Relaxed structures: AuZn5

In AuZn5, every Zn atom was replaced by Mg, Cu, Ga or Cd. Each began in the structure of AuZn5, and the atoms and the lattice relaxed within its symmetry.

AuZn5 (P-62m), relaxed in MS-B86bl (VASP):
{"group": "P-62m", "cell": {"a": 4.795, "c": 4.392}, "sites": [["Au", "1a", 0, 0, 0], ["Zn", "2c", "1/3", "2/3", 0], ["Zn", "3g", 0, 0.3399, 0.5]]}

AuZn5 (P-62m), relaxed in HISS+SOC (our DFT code):
{"group": "P-62m", "cell": {"a": 4.832, "c": 4.378}, "sites": [["Au", "1a", 0, 0, 0], ["Zn", "2c", "1/3", "2/3", 0], ["Zn", "3g", 0, 0.3387, 0.5]]}

AuZn5 (P-62m), relaxed in vdW-DF-C09 (SIESTA):
{"group": "P-62m", "cell": {"a": 4.699, "c": 4.318}, "sites": [["Au", "1a", 0, 0, 0], ["Zn", "2c", "1/3", "2/3", 0], ["Zn", "3g", 0, 0.3466, 0.5]]}

AuMg5 (P-62m), relaxed in PBEsol (our DFT code):
{"group": "P-62m", "cell": {"a": 5.301, "c": 4.862}, "sites": [["Au", "1a", 0, 0, 0], ["Mg", "2c", "1/3", "2/3", 0], ["Mg", "3g", 0, 0.3166, 0.5]]}

AuMg5 (P-62m), relaxed in LDA (GPAW):
{"group": "P-62m", "cell": {"a": 5.224, "c": 4.792}, "sites": [["Au", "1a", 0, 0, 0], ["Mg", "2c", "1/3", "2/3", 0], ["Mg", "3g", 0, 0.3166, 0.5]]}

AuMg5 (P-62m), relaxed in r2SCAN+SOC (our DFT code):
{"group": "P-62m", "cell": {"a": 5.308, "c": 4.856}, "sites": [["Au", "1a", 0, 0, 0], ["Mg", "2c", "1/3", "2/3", 0], ["Mg", "3g", 0, 0.3155, 0.5]]}

AuMg5 (P-62m), relaxed in MS-B86bl (VASP):
{"group": "P-62m", "cell": {"a": 5.357, "c": 4.907}, "sites": [["Au", "1a", 0, 0, 0], ["Mg", "2c", "1/3", "2/3", 0], ["Mg", "3g", 0, 0.317, 0.5]]}

AuMg5 (P-62m), relaxed in HSE06 (our DFT code):
{"group": "P-62m", "cell": {"a": 5.352, "c": 4.861}, "sites": [["Au", "1a", 0, 0, 0], ["Mg", "2c", "1/3", "2/3", 0], ["Mg", "3g", 0, 0.3162, 0.5]]}

AuMg5 (P-62m), relaxed in HISS+SOC (our DFT code):
{"group": "P-62m", "cell": {"a": 5.341, "c": 4.857}, "sites": [["Au", "1a", 0, 0, 0], ["Mg", "2c", "1/3", "2/3", 0], ["Mg", "3g", 0, 0.3153, 0.5]]}

AuCu5 (P-62m), relaxed in LDA (GPAW):
{"group": "P-62m", "cell": {"a": 4.473, "c": 4.186}, "sites": [["Au", "1a", 0, 0, 0], ["Cu", "2c", "1/3", "2/3", 0], ["Cu", "3g", 0, 0.3498, 0.5]]}

AuCu5 (P-62m), relaxed in r2SCAN+SOC (our DFT code):
{"group": "P-62m", "cell": {"a": 4.522, "c": 4.245}, "sites": [["Au", "1a", 0, 0, 0], ["Cu", "2c", "1/3", "2/3", 0], ["Cu", "3g", 0, 0.3469, 0.5]]}

AuCu5 (P-62m), relaxed in MS-B86bl (VASP):
{"group": "P-62m", "cell": {"a": 4.513, "c": 4.238}, "sites": [["Au", "1a", 0, 0, 0], ["Cu", "2c", "1/3", "2/3", 0], ["Cu", "3g", 0, 0.3453, 0.5]]}

AuCu5 (P-62m), relaxed in HISS+SOC (our DFT code):
{"group": "P-62m", "cell": {"a": 4.562, "c": 4.32}, "sites": [["Au", "1a", 0, 0, 0], ["Cu", "2c", "1/3", "2/3", 0], ["Cu", "3g", 0, 0.3415, 0.5]]}

AuGa5 (P-62m), unstable to distortion according to a learned potential, relaxed in PBEsol (our DFT code):
{"group": "P-62m", "cell": {"a": 5.2, "c": 4.517}, "sites": [["Au", "1a", 0, 0, 0], ["Ga", "2c", "1/3", "2/3", 0], ["Ga", "3g", 0, 0.3266, 0.5]]}

AuGa5 (P-62m), unstable to distortion according to a learned potential, relaxed in LDA (GPAW):
{"group": "P-62m", "cell": {"a": 5.135, "c": 4.511}, "sites": [["Au", "1a", 0, 0, 0], ["Ga", "2c", "1/3", "2/3", 0], ["Ga", "3g", 0, 0.3275, 0.5]]}

AuGa5 (P-62m), unstable to distortion according to a learned potential, relaxed in r2SCAN+SOC (our DFT code):
{"group": "P-62m", "cell": {"a": 5.252, "c": 4.488}, "sites": [["Au", "1a", 0, 0, 0], ["Ga", "2c", "1/3", "2/3", 0], ["Ga", "3g", 0, 0.3253, 0.5]]}

AuGa5 (P-62m), unstable to distortion according to a learned potential, relaxed in MS-B86bl (VASP):
{"group": "P-62m", "cell": {"a": 5.253, "c": 4.49}, "sites": [["Au", "1a", 0, 0, 0], ["Ga", "2c", "1/3", "2/3", 0], ["Ga", "3g", 0, 0.3245, 0.5]]}

AuGa5 (P-62m), unstable to distortion according to a learned potential, relaxed in HSE06 (our DFT code) (doubtful: it relaxed to a cell whose proportions differ from the given one's by over 8%):
{"group": "P-62m", "cell": {"a": 5.134, "c": 4.788}, "sites": [["Au", "1a", 0, 0, 0], ["Ga", "2c", "1/3", "2/3", 0], ["Ga", "3g", 0, 0.329, 0.5]]}

AuGa5 (P-62m), unstable to distortion according to a learned potential, relaxed in HISS+SOC (our DFT code) (doubtful: it relaxed to a cell whose proportions differ from the given one's by over 8%):
{"group": "P-62m", "cell": {"a": 5.105, "c": 4.753}, "sites": [["Au", "1a", 0, 0, 0], ["Ga", "2c", "1/3", "2/3", 0], ["Ga", "3g", 0, 0.3288, 0.5]]}

AuCd5 (P-62m), relaxed in PBEsol (our DFT code):
{"group": "P-62m", "cell": {"a": 5.313, "c": 4.78}, "sites": [["Au", "1a", 0, 0, 0], ["Cd", "2c", "1/3", "2/3", 0], ["Cd", "3g", 0, 0.3255, 0.5]]}

AuCd5 (P-62m), relaxed in LDA (GPAW):
{"group": "P-62m", "cell": {"a": 5.228, "c": 4.71}, "sites": [["Au", "1a", 0, 0, 0], ["Cd", "2c", "1/3", "2/3", 0], ["Cd", "3g", 0, 0.3271, 0.5]]}

AuCd5 (P-62m), relaxed in r2SCAN+SOC (our DFT code):
{"group": "P-62m", "cell": {"a": 5.374, "c": 4.806}, "sites": [["Au", "1a", 0, 0, 0], ["Cd", "2c", "1/3", "2/3", 0], ["Cd", "3g", 0, 0.324, 0.5]]}

AuCd5 (P-62m), relaxed in MS-B86bl (VASP):
{"group": "P-62m", "cell": {"a": 5.375, "c": 4.823}, "sites": [["Au", "1a", 0, 0, 0], ["Cd", "2c", "1/3", "2/3", 0], ["Cd", "3g", 0, 0.3242, 0.5]]}

AuCd5 (P-62m), relaxed in HSE06 (our DFT code):
{"group": "P-62m", "cell": {"a": 5.448, "c": 4.786}, "sites": [["Au", "1a", 0, 0, 0], ["Cd", "2c", "1/3", "2/3", 0], ["Cd", "3g", 0, 0.3229, 0.5]]}

AuCd5 (P-62m), relaxed in HISS+SOC (our DFT code):
{"group": "P-62m", "cell": {"a": 5.41, "c": 4.767}, "sites": [["Au", "1a", 0, 0, 0], ["Cd", "2c", "1/3", "2/3", 0], ["Cd", "3g", 0, 0.3228, 0.5]]}

AuCd5 (P-62m), relaxed in vdW-DF-C09 (SIESTA):
{"group": "P-62m", "cell": {"a": 5.254, "c": 4.773}, "sites": [["Au", "1a", 0, 0, 0], ["Cd", "2c", "1/3", "2/3", 0], ["Cd", "3g", 0, 0.3264, 0.5]]}

AuCu5 (P-62m), held on the lattice of AuZn5, relaxed in r2SCAN (our DFT code):
{"group": "P-62m", "cell": {"a": 4.787, "c": 4.386}, "sites": [["Au", "1a", 0, 0, 0], ["Cu", "2c", "1/3", "2/3", 0], ["Cu", "3g", 0, 0.3544, 0.5]]}

AuCu5 (P-62m), held on the lattice of AuZn5, relaxed in PBEsol (our DFT code):
{"group": "P-62m", "cell": {"a": 4.758, "c": 4.376}, "sites": [["Au", "1a", 0, 0, 0], ["Cu", "2c", "1/3", "2/3", 0], ["Cu", "3g", 0, 0.3488, 0.5]]}

AuCu5 (P-62m), held on the lattice of AuZn5, relaxed in LDA (GPAW):
{"group": "P-62m", "cell": {"a": 4.698, "c": 4.314}, "sites": [["Au", "1a", 0, 0, 0], ["Cu", "2c", "1/3", "2/3", 0], ["Cu", "3g", 0, 0.3525, 0.5]]}

AuCu5 (P-62m), held on the lattice of AuZn5, relaxed in r2SCAN+SOC (our DFT code):
{"group": "P-62m", "cell": {"a": 4.779, "c": 4.385}, "sites": [["Au", "1a", 0, 0, 0], ["Cu", "2c", "1/3", "2/3", 0], ["Cu", "3g", 0, 0.3495, 0.5]]}

AuCu5 (P-62m), held on the lattice of AuZn5, relaxed in MS-B86bl (VASP):
{"group": "P-62m", "cell": {"a": 4.794, "c": 4.392}, "sites": [["Au", "1a", 0, 0, 0], ["Cu", "2c", "1/3", "2/3", 0], ["Cu", "3g", 0, 0.347, 0.5]]}

AuCu5 (P-62m), held on the lattice of AuZn5, relaxed in HSE06 (our DFT code):
{"group": "P-62m", "cell": {"a": 4.866, "c": 4.405}, "sites": [["Au", "1a", 0, 0, 0], ["Cu", "2c", "1/3", "2/3", 0], ["Cu", "3g", 0, 0.3432, 0.5]]}

AuCu5 (P-62m), held on the lattice of AuZn5, relaxed in HISS+SOC (our DFT code):
{"group": "P-62m", "cell": {"a": 4.833, "c": 4.378}, "sites": [["Au", "1a", 0, 0, 0], ["Cu", "2c", "1/3", "2/3", 0], ["Cu", "3g", 0, 0.3402, 0.5]]}
